Relaxed structures from a DFT study of an adlayer of CN on Al-terminated θ-CuAl2(001)

They can include metastable forms and reference structures, such as a clean host or a free molecule. Learned potentials proposed many of the starting structures, and made any amorphous part.

A slab (Al64C6Cu24N6), relaxed in rev-vdW-DF2 with the first 48 atoms held:
100
Lattice="12.0884 0 0 0 12.0884 0 0 0 25" pbc="T T F"
Al 3.979 0.957 6
Al 10.023 0.957 6
Al 0.957 2.065 6
Al 7.001 2.065 6
Al 5.088 3.979 6
Al 11.132 3.979 6
Al 2.065 5.088 6
Al 8.11 5.088 6
Al 3.979 7.001 6
Al 10.023 7.001 6
Al 0.957 8.11 6
Al 7.001 8.11 6
Al 5.088 10.023 6
Al 11.132 10.023 6
Al 2.065 11.132 6
Al 8.11 11.132 6
Cu 0 0 7.218
Cu 6.044 0 7.218
Cu 3.022 3.022 7.218
Cu 9.066 3.022 7.218
Cu 0 6.044 7.218
Cu 6.044 6.044 7.218
Cu 3.022 9.066 7.218
Cu 9.066 9.066 7.218
Al 2.065 0.957 8.435
Al 8.11 0.957 8.435
Al 5.088 2.065 8.435
Al 11.132 2.065 8.435
Al 0.957 3.979 8.435
Al 7.001 3.979 8.435
Al 3.979 5.088 8.435
Al 10.023 5.088 8.435
Al 2.065 7.001 8.435
Al 8.11 7.001 8.435
Al 5.088 8.11 8.435
Al 11.132 8.11 8.435
Al 0.957 10.023 8.435
Al 7.001 10.023 8.435
Al 3.979 11.132 8.435
Al 10.023 11.132 8.435
Cu 0 0 9.653
Cu 6.044 0 9.653
Cu 3.022 3.022 9.653
Cu 9.066 3.022 9.653
Cu 0 6.044 9.653
Cu 6.044 6.044 9.653
Cu 3.022 9.066 9.653
Cu 9.066 9.066 9.653
Al 6.973 8.107 10.744
Al 5.09 9.994 10.72
Al 11.177 10.001 10.724
Al 3.936 0.918 10.838
Al 10.061 0.959 10.788
Al 0.979 2.082 10.843
Al 6.983 2.071 10.754
Al 5.071 4.003 10.847
Al 11.132 4.002 10.829
Al 2.038 5.076 10.793
Al 3.951 6.965 10.773
Al 8.145 5.125 10.858
Al 10.002 6.989 10.871
Al 2.088 11.14 10.887
Al 8.117 11.167 10.912
Al 0.998 8.07 10.954
Cu 9.067 3.015 12.109
Cu 3.061 3.071 12.136
Cu 6.039 6.03 12.112
Cu 3.022 9.051 12.084
Cu 8.933 9.09 12.147
Cu 6.041 12.02 12.101
Cu 0.088 0.083 12.171
Cu 0.013 6.056 12.23
Al 5.146 2.059 13.005
Al 6.964 3.905 13.029
Al 11.123 8.287 12.972
Al 10.134 11.015 13.114
Al 0.924 10.096 13.196
Al 7.637 7.402 13.327
Al 4.949 7.943 13.259
Al 4.436 10.601 13.285
Al 7.858 1.155 13.352
Al 1.657 1.506 13.542
Al 10.56 1.504 13.454
Al 10.575 4.515 13.489
Al 1.549 4.565 13.489
Al 4.197 5.064 13.493
Al 2.249 7.126 13.519
Al 7.023 10.05 13.479
C 0.581 3.002 14.331
N 11.36 2.995 14.354
C 3.484 11.699 14.646
C 9.367 5.628 14.658
N 8.557 6.481 14.731
N 2.723 0.497 14.8
C 1.494 9.119 14.92
C 7.543 12.046 15.003
C 4.843 4.625 15.308
N 1.834 8.036 15.27
N 7.356 10.905 15.276
N 5.271 4.379 16.368

A slab (Al64C6Cu24N6), relaxed in rev-vdW-DF2 with the first 48 atoms held:
100
Lattice="12.0884 0 0 0 12.0884 0 0 0 25" pbc="T T F"
Al 3.979 0.957 6
Al 10.023 0.957 6
Al 0.957 2.065 6
Al 7.001 2.065 6
Al 5.088 3.979 6
Al 11.132 3.979 6
Al 2.065 5.088 6
Al 8.11 5.088 6
Al 3.979 7.001 6
Al 10.023 7.001 6
Al 0.957 8.11 6
Al 7.001 8.11 6
Al 5.088 10.023 6
Al 11.132 10.023 6
Al 2.065 11.132 6
Al 8.11 11.132 6
Cu 0 0 7.218
Cu 6.044 0 7.218
Cu 3.022 3.022 7.218
Cu 9.066 3.022 7.218
Cu 0 6.044 7.218
Cu 6.044 6.044 7.218
Cu 3.022 9.066 7.218
Cu 9.066 9.066 7.218
Al 2.065 0.957 8.435
Al 8.11 0.957 8.435
Al 5.088 2.065 8.435
Al 11.132 2.065 8.435
Al 0.957 3.979 8.435
Al 7.001 3.979 8.435
Al 3.979 5.088 8.435
Al 10.023 5.088 8.435
Al 2.065 7.001 8.435
Al 8.11 7.001 8.435
Al 5.088 8.11 8.435
Al 11.132 8.11 8.435
Al 0.957 10.023 8.435
Al 7.001 10.023 8.435
Al 3.979 11.132 8.435
Al 10.023 11.132 8.435
Cu 0 0 9.653
Cu 6.044 0 9.653
Cu 3.022 3.022 9.653
Cu 9.066 3.022 9.653
Cu 0 6.044 9.653
Cu 6.044 6.044 9.653
Cu 3.022 9.066 9.653
Cu 9.066 9.066 9.653
Al 10.026 0.955 10.748
Al 6.982 8.133 10.731
Al 5.096 10.003 10.735
Al 0.96 2.072 10.833
Al 6.991 2.065 10.785
Al 5.088 3.979 10.79
Al 11.121 3.971 10.818
Al 2.053 5.076 10.779
Al 9.961 6.942 10.776
Al 4.001 6.98 10.846
Al 2.115 11.18 10.774
Al 3.96 0.925 10.858
Al 8.118 5.112 10.861
Al 0.943 8.116 10.854
Al 11.162 10.027 10.858
Al 8.082 11.146 10.862
Cu 3.037 2.991 12.127
Cu 9.04 3.038 12.115
Cu 6.04 6.075 12.11
Cu 6.038 12.039 12.108
Cu 0.029 0.059 12.151
Cu 12.062 5.961 12.157
Cu 3.087 9.042 12.157
Cu 9.001 9.087 12.152
Al 2.212 6.92 12.946
Al 5.139 2.077 13.034
Al 6.946 3.943 13.033
Al 11.044 8.023 12.967
Al 9.887 11.219 12.956
Al 1.112 10.162 13.066
Al 7.887 1.131 13.339
Al 7.701 7.401 13.281
Al 4.434 10.675 13.311
Al 10.581 1.574 13.412
Al 4.234 4.867 13.378
Al 1.58 1.456 13.517
Al 1.565 4.505 13.51
Al 10.554 4.511 13.492
Al 5.069 8.038 13.478
Al 7.045 10.056 13.475
C 0.58 2.977 14.361
N 11.353 3.016 14.385
C 11.918 8.902 14.539
C 2.8 0.35 14.658
C 9.362 5.628 14.673
N 8.565 6.497 14.752
N 3.614 11.592 14.792
C 4.593 6.054 15.037
N 0.625 9.687 14.96
C 7.537 12.059 15.023
N 4.773 7.196 15.308
N 7.357 10.916 15.291

A slab (Al64C6Cu24N6), relaxed in rev-vdW-DF2 with the first 48 atoms held:
100
Lattice="12.0884 0 0 0 12.0884 0 0 0 25" pbc="T T F"
Al 3.979 0.957 6
Al 10.023 0.957 6
Al 0.957 2.065 6
Al 7.001 2.065 6
Al 5.088 3.979 6
Al 11.132 3.979 6
Al 2.065 5.088 6
Al 8.11 5.088 6
Al 3.979 7.001 6
Al 10.023 7.001 6
Al 0.957 8.11 6
Al 7.001 8.11 6
Al 5.088 10.023 6
Al 11.132 10.023 6
Al 2.065 11.132 6
Al 8.11 11.132 6
Cu 0 0 7.218
Cu 6.044 0 7.218
Cu 3.022 3.022 7.218
Cu 9.066 3.022 7.218
Cu 0 6.044 7.218
Cu 6.044 6.044 7.218
Cu 3.022 9.066 7.218
Cu 9.066 9.066 7.218
Al 2.065 0.957 8.435
Al 8.11 0.957 8.435
Al 5.088 2.065 8.435
Al 11.132 2.065 8.435
Al 0.957 3.979 8.435
Al 7.001 3.979 8.435
Al 3.979 5.088 8.435
Al 10.023 5.088 8.435
Al 2.065 7.001 8.435
Al 8.11 7.001 8.435
Al 5.088 8.11 8.435
Al 11.132 8.11 8.435
Al 0.957 10.023 8.435
Al 7.001 10.023 8.435
Al 3.979 11.132 8.435
Al 10.023 11.132 8.435
Cu 0 0 9.653
Cu 6.044 0 9.653
Cu 3.022 3.022 9.653
Cu 9.066 3.022 9.653
Cu 0 6.044 9.653
Cu 6.044 6.044 9.653
Cu 3.022 9.066 9.653
Cu 9.066 9.066 9.653
Al 3.95 6.954 10.736
Al 5.108 9.993 10.732
Al 10.027 0.962 10.755
Al 0.969 2.084 10.834
Al 6.987 2.076 10.771
Al 5.077 3.99 10.845
Al 11.13 3.984 10.823
Al 2.039 5.063 10.799
Al 9.975 6.949 10.782
Al 6.988 8.111 10.762
Al 2.119 11.205 10.763
Al 3.968 0.94 10.854
Al 8.124 5.114 10.856
Al 0.935 8.101 10.896
Al 11.146 10.022 10.868
Al 8.087 11.15 10.862
Cu 3.056 3.024 12.138
Cu 9.06 3.058 12.107
Cu 6.045 6.04 12.124
Cu 3.033 9.117 12.098
Cu 6.046 12.053 12.098
Cu 0.015 0.098 12.15
Cu 0.013 5.992 12.174
Cu 9.006 9.084 12.173
Al 5.149 2.071 13.03
Al 6.966 3.922 13.037
Al 2.353 6.949 12.993
Al 1.04 10.165 12.99
Al 9.873 11.241 12.962
Al 11.001 7.986 13.058
Al 5.075 8.108 13.091
Al 7.673 7.411 13.331
Al 4.391 10.736 13.277
Al 7.851 1.19 13.376
Al 10.565 1.598 13.423
Al 7.03 10.085 13.448
Al 1.592 1.481 13.518
Al 1.567 4.526 13.508
Al 10.568 4.544 13.498
Al 4.246 4.947 13.46
C 0.582 2.996 14.362
N 11.358 3.04 14.383
C 0.182 9.252 14.553
C 2.776 0.344 14.672
C 9.338 5.621 14.677
N 8.528 6.474 14.766
N 3.574 11.571 14.812
N 11.488 8.445 14.953
C 7.501 12.072 15.027
N 7.31 10.925 15.266
C 4.735 4.686 15.351
N 5.054 4.545 16.467

A slab (Al64C8Cu24N8), relaxed in rev-vdW-DF2 with the first 48 atoms held:
104
Lattice="12.0884 0 0 0 12.0884 0 0 0 25" pbc="T T F"
Al 3.979 0.957 6
Al 10.023 0.957 6
Al 0.957 2.065 6
Al 7.001 2.065 6
Al 5.088 3.979 6
Al 11.132 3.979 6
Al 2.065 5.088 6
Al 8.11 5.088 6
Al 3.979 7.001 6
Al 10.023 7.001 6
Al 0.957 8.11 6
Al 7.001 8.11 6
Al 5.088 10.023 6
Al 11.132 10.023 6
Al 2.065 11.132 6
Al 8.11 11.132 6
Cu 0 0 7.218
Cu 6.044 0 7.218
Cu 3.022 3.022 7.218
Cu 9.066 3.022 7.218
Cu 0 6.044 7.218
Cu 6.044 6.044 7.218
Cu 3.022 9.066 7.218
Cu 9.066 9.066 7.218
Al 2.065 0.957 8.435
Al 8.11 0.957 8.435
Al 5.088 2.065 8.435
Al 11.132 2.065 8.435
Al 0.957 3.979 8.435
Al 7.001 3.979 8.435
Al 3.979 5.088 8.435
Al 10.023 5.088 8.435
Al 2.065 7.001 8.435
Al 8.11 7.001 8.435
Al 5.088 8.11 8.435
Al 11.132 8.11 8.435
Al 0.957 10.023 8.435
Al 7.001 10.023 8.435
Al 3.979 11.132 8.435
Al 10.023 11.132 8.435
Cu 0 0 9.653
Cu 6.044 0 9.653
Cu 3.022 3.022 9.653
Cu 9.066 3.022 9.653
Cu 0 6.044 9.653
Cu 6.044 6.044 9.653
Cu 3.022 9.066 9.653
Cu 9.066 9.066 9.653
Al 6.971 8.141 10.7
Al 5.1 10.005 10.711
Al 3.922 0.898 10.758
Al 10.033 0.949 10.753
Al 0.951 2.077 10.848
Al 11.128 3.978 10.834
Al 2.037 5.08 10.78
Al 8.179 5.152 10.768
Al 6.977 2.051 10.869
Al 5.096 3.968 10.86
Al 3.962 6.959 10.88
Al 10.002 7.011 10.873
Al 0.968 8.095 10.912
Al 11.13 10.015 10.892
Al 2.095 11.127 10.862
Al 8.112 11.156 10.903
Cu 3.036 3.048 12.125
Cu 9.055 2.977 12.107
Cu 6.052 6.086 12.078
Cu 3.1 9.009 12.101
Cu 8.995 9.099 12.102
Cu 6.025 12.04 12.107
Cu 0.068 0.023 12.187
Cu 12.025 6.025 12.218
Al 7.11 4.092 12.982
Al 4.906 1.874 13.097
Al 0.994 10.025 13.058
Al 8.087 0.887 13.202
Al 4.034 5.141 13.202
Al 7.726 7.39 13.231
Al 11.045 8.095 13.151
Al 2.004 7.123 13.33
Al 4.407 10.659 13.272
Al 10.098 11.056 13.27
Al 10.645 1.538 13.392
Al 5.08 8.047 13.422
Al 7.036 10.028 13.42
Al 1.626 1.485 13.52
Al 10.514 4.485 13.497
Al 1.497 4.551 13.473
C 0.584 2.991 14.344
N 11.359 3.006 14.372
C 6.224 3.231 14.564
C 2.765 0.297 14.662
C 9.29 5.571 14.668
N 8.485 6.434 14.719
C 1.452 9.02 14.797
C 10.405 9.751 14.85
N 3.565 11.522 14.77
N 5.421 2.436 14.949
C 4.604 6.122 14.947
C 7.562 11.962 14.946
N 10.67 8.628 15.121
N 1.758 7.941 15.19
N 4.843 7.238 15.279
N 7.35 10.836 15.262

A slab (Al64C8Cu24N8), relaxed in rev-vdW-DF2 with the first 48 atoms held:
104
Lattice="12.0884 0 0 0 12.0884 0 0 0 25" pbc="T T F"
Al 3.979 0.957 6
Al 10.023 0.957 6
Al 0.957 2.065 6
Al 7.001 2.065 6
Al 5.088 3.979 6
Al 11.132 3.979 6
Al 2.065 5.088 6
Al 8.11 5.088 6
Al 3.979 7.001 6
Al 10.023 7.001 6
Al 0.957 8.11 6
Al 7.001 8.11 6
Al 5.088 10.023 6
Al 11.132 10.023 6
Al 2.065 11.132 6
Al 8.11 11.132 6
Cu 0 0 7.218
Cu 6.044 0 7.218
Cu 3.022 3.022 7.218
Cu 9.066 3.022 7.218
Cu 0 6.044 7.218
Cu 6.044 6.044 7.218
Cu 3.022 9.066 7.218
Cu 9.066 9.066 7.218
Al 2.065 0.957 8.435
Al 8.11 0.957 8.435
Al 5.088 2.065 8.435
Al 11.132 2.065 8.435
Al 0.957 3.979 8.435
Al 7.001 3.979 8.435
Al 3.979 5.088 8.435
Al 10.023 5.088 8.435
Al 2.065 7.001 8.435
Al 8.11 7.001 8.435
Al 5.088 8.11 8.435
Al 11.132 8.11 8.435
Al 0.957 10.023 8.435
Al 7.001 10.023 8.435
Al 3.979 11.132 8.435
Al 10.023 11.132 8.435
Cu 0 0 9.653
Cu 6.044 0 9.653
Cu 3.022 3.022 9.653
Cu 9.066 3.022 9.653
Cu 0 6.044 9.653
Cu 6.044 6.044 9.653
Cu 3.022 9.066 9.653
Cu 9.066 9.066 9.653
Al 10.037 0.95 10.745
Al 6.986 8.138 10.721
Al 5.102 10 10.718
Al 3.913 0.888 10.755
Al 0.964 2.068 10.848
Al 11.132 3.973 10.82
Al 2.047 5.086 10.776
Al 8.173 5.148 10.755
Al 10.004 7.001 10.841
Al 11.141 10.045 10.822
Al 6.982 2.047 10.88
Al 5.104 3.974 10.871
Al 3.972 6.971 10.901
Al 0.969 8.109 10.879
Al 2.089 11.103 10.916
Al 8.117 11.158 10.895
Cu 9.061 2.974 12.101
Cu 3.041 3.051 12.124
Cu 6.071 6.096 12.094
Cu 3.073 9.011 12.129
Cu 9.014 9.135 12.138
Cu 6.035 12.032 12.104
Cu 0.087 0.016 12.179
Cu 12.033 6.004 12.185
Al 11.167 8.214 12.929
Al 7.145 4.111 13.002
Al 4.92 1.877 13.079
Al 8.127 0.85 13.181
Al 4.024 5.151 13.199
Al 0.982 10.048 13.217
Al 7.746 7.422 13.262
Al 4.409 10.66 13.279
Al 10.649 1.498 13.383
Al 1.966 7.132 13.368
Al 5.087 8.058 13.437
Al 7.041 10.039 13.448
Al 10.243 10.919 13.401
Al 1.637 1.478 13.523
Al 1.492 4.548 13.473
Al 10.523 4.469 13.485
C 0.582 2.98 14.333
N 11.358 2.978 14.348
C 6.24 3.234 14.563
C 2.783 0.305 14.674
C 9.385 5.636 14.669
N 8.605 6.521 14.724
N 3.587 11.534 14.781
N 5.429 2.439 14.925
C 4.602 6.119 14.944
C 1.472 8.996 14.918
C 7.559 11.984 14.939
N 1.742 7.886 15.244
N 4.846 7.234 15.275
C 10.657 10.576 15.297
N 7.319 10.867 15.265
N 11.007 10.414 16.401

A slab (Al64C8Cu24N8), relaxed in rev-vdW-DF2 with the first 48 atoms held:
104
Lattice="12.0884 0 0 0 12.0884 0 0 0 25" pbc="T T F"
Al 3.979 0.957 6
Al 10.023 0.957 6
Al 0.957 2.065 6
Al 7.001 2.065 6
Al 5.088 3.979 6
Al 11.132 3.979 6
Al 2.065 5.088 6
Al 8.11 5.088 6
Al 3.979 7.001 6
Al 10.023 7.001 6
Al 0.957 8.11 6
Al 7.001 8.11 6
Al 5.088 10.023 6
Al 11.132 10.023 6
Al 2.065 11.132 6
Al 8.11 11.132 6
Cu 0 0 7.218
Cu 6.044 0 7.218
Cu 3.022 3.022 7.218
Cu 9.066 3.022 7.218
Cu 0 6.044 7.218
Cu 6.044 6.044 7.218
Cu 3.022 9.066 7.218
Cu 9.066 9.066 7.218
Al 2.065 0.957 8.435
Al 8.11 0.957 8.435
Al 5.088 2.065 8.435
Al 11.132 2.065 8.435
Al 0.957 3.979 8.435
Al 7.001 3.979 8.435
Al 3.979 5.088 8.435
Al 10.023 5.088 8.435
Al 2.065 7.001 8.435
Al 8.11 7.001 8.435
Al 5.088 8.11 8.435
Al 11.132 8.11 8.435
Al 0.957 10.023 8.435
Al 7.001 10.023 8.435
Al 3.979 11.132 8.435
Al 10.023 11.132 8.435
Cu 0 0 9.653
Cu 6.044 0 9.653
Cu 3.022 3.022 9.653
Cu 9.066 3.022 9.653
Cu 0 6.044 9.653
Cu 6.044 6.044 9.653
Cu 3.022 9.066 9.653
Cu 9.066 9.066 9.653
Al 10.029 0.947 10.745
Al 6.983 8.137 10.706
Al 5.103 10.002 10.709
Al 3.919 0.904 10.763
Al 11.13 3.98 10.84
Al 2.047 5.088 10.772
Al 8.178 5.151 10.766
Al 0.954 2.071 10.858
Al 6.977 2.056 10.867
Al 5.095 3.975 10.863
Al 3.974 6.965 10.873
Al 10.003 7.01 10.862
Al 0.968 8.099 10.9
Al 11.122 10.037 10.907
Al 2.092 11.131 10.857
Al 8.108 11.159 10.89
Cu 3.038 3.039 12.125
Cu 9.055 2.999 12.106
Cu 6.054 6.105 12.092
Cu 3.106 8.996 12.105
Cu 8.995 9.136 12.11
Cu 6.035 12.038 12.107
Cu 0.067 0.017 12.193
Cu 12.031 6.022 12.202
Al 7.1 4.099 12.982
Al 4.928 1.886 13.086
Al 11.089 8.108 13.071
Al 1.02 10.031 13.071
Al 8.092 0.906 13.195
Al 4.024 5.143 13.201
Al 1.991 7.118 13.334
Al 7.698 7.463 13.257
Al 4.44 10.623 13.276
Al 10.112 11.05 13.334
Al 10.652 1.552 13.369
Al 1.628 1.487 13.543
Al 1.492 4.539 13.45
Al 10.504 4.51 13.514
Al 5.072 8.037 13.478
Al 7.05 10.067 13.479
C 0.566 2.997 14.341
N 11.346 3.013 14.374
C 6.213 3.234 14.557
C 8.681 6.387 14.619
C 3.436 11.662 14.642
N 2.639 0.43 14.802
N 9.47 5.525 14.793
C 1.437 9.02 14.824
C 10.671 9.129 14.819
N 5.412 2.439 14.949
C 4.587 6.09 14.968
C 7.551 12.031 14.957
N 1.72 7.926 15.196
N 10.396 10.228 15.181
N 4.837 7.2 15.314
N 7.304 10.92 15.299

A slab (Al64C8Cu24N8), relaxed in rev-vdW-DF2 with the first 48 atoms held:
104
Lattice="12.0884 0 0 0 12.0884 0 0 0 25" pbc="T T F"
Al 3.979 0.957 6
Al 10.023 0.957 6
Al 0.957 2.065 6
Al 7.001 2.065 6
Al 5.088 3.979 6
Al 11.132 3.979 6
Al 2.065 5.088 6
Al 8.11 5.088 6
Al 3.979 7.001 6
Al 10.023 7.001 6
Al 0.957 8.11 6
Al 7.001 8.11 6
Al 5.088 10.023 6
Al 11.132 10.023 6
Al 2.065 11.132 6
Al 8.11 11.132 6
Cu 0 0 7.218
Cu 6.044 0 7.218
Cu 3.022 3.022 7.218
Cu 9.066 3.022 7.218
Cu 0 6.044 7.218
Cu 6.044 6.044 7.218
Cu 3.022 9.066 7.218
Cu 9.066 9.066 7.218
Al 2.065 0.957 8.435
Al 8.11 0.957 8.435
Al 5.088 2.065 8.435
Al 11.132 2.065 8.435
Al 0.957 3.979 8.435
Al 7.001 3.979 8.435
Al 3.979 5.088 8.435
Al 10.023 5.088 8.435
Al 2.065 7.001 8.435
Al 8.11 7.001 8.435
Al 5.088 8.11 8.435
Al 11.132 8.11 8.435
Al 0.957 10.023 8.435
Al 7.001 10.023 8.435
Al 3.979 11.132 8.435
Al 10.023 11.132 8.435
Cu 0 0 9.653
Cu 6.044 0 9.653
Cu 3.022 3.022 9.653
Cu 9.066 3.022 9.653
Cu 0 6.044 9.653
Cu 6.044 6.044 9.653
Cu 3.022 9.066 9.653
Cu 9.066 9.066 9.653
Al 10.029 0.945 10.747
Al 6.983 8.14 10.713
Al 5.098 10.002 10.721
Al 3.923 0.91 10.755
Al 0.961 2.071 10.848
Al 11.126 3.979 10.829
Al 2.042 5.082 10.771
Al 8.184 5.166 10.756
Al 0.952 8.086 10.821
Al 2.09 11.14 10.832
Al 6.97 2.057 10.876
Al 5.09 3.985 10.874
Al 3.97 6.962 10.871
Al 10.006 7.033 10.919
Al 11.122 10.023 10.886
Al 8.111 11.148 10.912
Cu 3.032 3.047 12.12
Cu 9.052 2.984 12.105
Cu 6.049 6.106 12.094
Cu 3.093 8.976 12.131
Cu 9.026 9.117 12.137
Cu 6.025 12.035 12.108
Cu 0.065 0.031 12.174
Cu 12.009 6.019 12.193
Al 0.946 9.923 12.923
Al 7.124 4.118 12.989
Al 4.91 1.88 13.088
Al 8.099 0.887 13.192
Al 3.986 5.177 13.19
Al 11.126 8.092 13.211
Al 7.726 7.423 13.26
Al 4.431 10.616 13.285
Al 10.655 1.54 13.384
Al 1.858 7.233 13.407
Al 10.139 11.033 13.366
Al 1.627 1.5 13.542
Al 10.503 4.496 13.492
Al 1.487 4.578 13.454
Al 5.078 8.042 13.472
Al 7.048 10.043 13.461
C 0.57 3.018 14.325
N 11.349 3.016 14.364
C 6.229 3.25 14.563
C 3.402 11.64 14.646
C 9.333 5.623 14.682
N 8.54 6.497 14.737
N 2.62 0.421 14.791
N 5.421 2.454 14.929
C 10.639 9.152 14.913
C 7.543 12.008 14.942
C 4.577 6.104 14.958
N 10.377 10.266 15.229
N 4.827 7.216 15.294
C 1.489 7.621 15.304
N 7.298 10.895 15.28
N 1.177 7.83 16.411

A slab (Al64C10Cu24N10), relaxed in rev-vdW-DF2 with the first 48 atoms held:
108
Lattice="12.0884 0 0 0 12.0884 0 0 0 25" pbc="T T F"
Al 3.979 0.957 6
Al 10.023 0.957 6
Al 0.957 2.065 6
Al 7.001 2.065 6
Al 5.088 3.979 6
Al 11.132 3.979 6
Al 2.065 5.088 6
Al 8.11 5.088 6
Al 3.979 7.001 6
Al 10.023 7.001 6
Al 0.957 8.11 6
Al 7.001 8.11 6
Al 5.088 10.023 6
Al 11.132 10.023 6
Al 2.065 11.132 6
Al 8.11 11.132 6
Cu 0 0 7.218
Cu 6.044 0 7.218
Cu 3.022 3.022 7.218
Cu 9.066 3.022 7.218
Cu 0 6.044 7.218
Cu 6.044 6.044 7.218
Cu 3.022 9.066 7.218
Cu 9.066 9.066 7.218
Al 2.065 0.957 8.435
Al 8.11 0.957 8.435
Al 5.088 2.065 8.435
Al 11.132 2.065 8.435
Al 0.957 3.979 8.435
Al 7.001 3.979 8.435
Al 3.979 5.088 8.435
Al 10.023 5.088 8.435
Al 2.065 7.001 8.435
Al 8.11 7.001 8.435
Al 5.088 8.11 8.435
Al 11.132 8.11 8.435
Al 0.957 10.023 8.435
Al 7.001 10.023 8.435
Al 3.979 11.132 8.435
Al 10.023 11.132 8.435
Cu 0 0 9.653
Cu 6.044 0 9.653
Cu 3.022 3.022 9.653
Cu 9.066 3.022 9.653
Cu 0 6.044 9.653
Cu 6.044 6.044 9.653
Cu 3.022 9.066 9.653
Cu 9.066 9.066 9.653
Al 4.053 0.985 10.711
Al 6.956 2.123 10.748
Al 8.185 5.162 10.692
Al 9.966 0.979 10.818
Al 5.118 3.964 10.823
Al 2.085 5.105 10.751
Al 3.999 7.003 10.83
Al 11.112 9.892 10.782
Al 11.241 3.893 10.89
Al 10.063 7.037 10.892
Al 0.938 8.052 10.917
Al 6.993 8.072 10.872
Al 5.124 10.041 10.88
Al 8.085 11.092 10.96
Al 1.988 11.202 10.966
Al 1.028 1.904 11.093
Cu 3.043 3.06 12.046
Cu 2.983 9.153 11.983
Cu 11.791 11.876 12.016
Cu 5.995 0.017 12.132
Cu 9.13 3.086 12.095
Cu 6.018 6.012 12.114
C 2.589 0.84 12.15
Cu 0.042 6.037 12.169
Cu 8.986 8.995 12.266
Al 8.043 1.105 12.952
Al 3.88 5.093 13.013
Al 1.066 4.079 13.188
Al 7.463 4.419 13.233
Al 6.792 9.867 13.157
Al 4.618 1.693 13.283
Al 10.072 5.199 13.303
Al 11.176 8.008 13.37
Al 10.964 2.208 13.515
Al 8.065 7.033 13.454
Al 5.035 7.82 13.532
N 3.007 0.605 13.618
Al 0.889 10.009 13.568
Al 10.223 10.487 13.738
Al 2.009 6.748 13.82
Al 4.03 11.097 13.775
N 3.196 8.255 13.877
C 2.788 9.57 13.978
C 11.868 11.574 13.974
N 11.969 0.809 14.309
Al 1.581 1.518 14.338
C 6.408 3.389 14.61
C 8.668 0.269 14.655
N 5.532 2.602 14.733
C 10.631 3.547 15.04
C 6.104 10.623 14.993
C 1.627 3.601 15.145
N 9.17 11.402 15.144
C 12.052 7.34 15.164
C 6.264 7.44 15.159
N 10.365 4.68 15.275
N 7.422 7.268 15.368
N 5.122 11.121 15.44
N 1.02 6.936 15.528
N 1.927 2.671 15.841

A slab (Al64C10Cu24N10), relaxed in rev-vdW-DF2 with the first 48 atoms held:
108
Lattice="12.0884 0 0 0 12.0884 0 0 0 25" pbc="T T F"
Al 3.979 0.957 6
Al 10.023 0.957 6
Al 0.957 2.065 6
Al 7.001 2.065 6
Al 5.088 3.979 6
Al 11.132 3.979 6
Al 2.065 5.088 6
Al 8.11 5.088 6
Al 3.979 7.001 6
Al 10.023 7.001 6
Al 0.957 8.11 6
Al 7.001 8.11 6
Al 5.088 10.023 6
Al 11.132 10.023 6
Al 2.065 11.132 6
Al 8.11 11.132 6
Cu 0 0 7.218
Cu 6.044 0 7.218
Cu 3.022 3.022 7.218
Cu 9.066 3.022 7.218
Cu 0 6.044 7.218
Cu 6.044 6.044 7.218
Cu 3.022 9.066 7.218
Cu 9.066 9.066 7.218
Al 2.065 0.957 8.435
Al 8.11 0.957 8.435
Al 5.088 2.065 8.435
Al 11.132 2.065 8.435
Al 0.957 3.979 8.435
Al 7.001 3.979 8.435
Al 3.979 5.088 8.435
Al 10.023 5.088 8.435
Al 2.065 7.001 8.435
Al 8.11 7.001 8.435
Al 5.088 8.11 8.435
Al 11.132 8.11 8.435
Al 0.957 10.023 8.435
Al 7.001 10.023 8.435
Al 3.979 11.132 8.435
Al 10.023 11.132 8.435
Cu 0 0 9.653
Cu 6.044 0 9.653
Cu 3.022 3.022 9.653
Cu 9.066 3.022 9.653
Cu 0 6.044 9.653
Cu 6.044 6.044 9.653
Cu 3.022 9.066 9.653
Cu 9.066 9.066 9.653
Al 4.076 1.006 10.75
Al 8.161 5.144 10.684
Al 9.958 0.953 10.771
Al 5.171 3.966 10.835
Al 2.062 5.111 10.775
Al 3.986 7.019 10.846
Al 10.062 6.99 10.84
Al 6.913 8.114 10.825
Al 11.164 9.923 10.837
Al 7.008 2.074 10.856
Al 11.238 3.886 10.868
Al 0.934 8.013 10.879
Al 8.004 11.066 10.94
Al 2.003 11.205 10.928
Al 1.046 1.933 11.011
Al 5.066 10.077 10.994
Cu 3.093 3.08 12.019
Cu 9.024 9.008 11.99
Cu 2.902 9.162 11.998
Cu 11.868 11.947 12.044
C 2.505 0.857 12.099
Cu 9.135 3.042 12.085
Cu 5.973 0.02 12.19
Cu 6.017 6.122 12.176
Cu 12.02 6.064 12.234
Al 8.127 0.897 13.016
Al 3.862 5.1 13.035
Al 0.961 3.963 13.079
Al 7.378 4.297 13.148
Al 4.505 1.634 13.352
Al 10.031 5.02 13.376
N 2.8 0.673 13.568
Al 4.879 7.921 13.606
Al 0.502 9.903 13.604
Al 6.604 10.057 13.576
Al 9.754 11.041 13.599
Al 10.919 7.868 13.717
Al 10.422 1.966 13.867
Al 1.908 6.63 13.863
Al 7.86 6.729 13.921
N 2.981 8.232 13.882
N 9.024 8.216 13.926
C 8.519 9.509 13.906
Al 3.59 11.095 13.91
C 2.442 9.501 13.953
C 11.642 11.581 14.004
N 11.866 0.829 14.24
Al 1.439 1.693 14.429
C 6.365 3.287 14.568
N 5.472 2.538 14.764
C 10.411 3.471 15.204
C 5.607 10.832 15.227
C 5.875 7.259 15.309
C 11.991 7.174 15.366
N 10.246 4.617 15.457
N 0.994 6.777 15.603
N 4.562 11.249 15.608
N 6.938 6.869 15.665
N 1.986 2.016 16.144
C 2.429 2.346 17.189
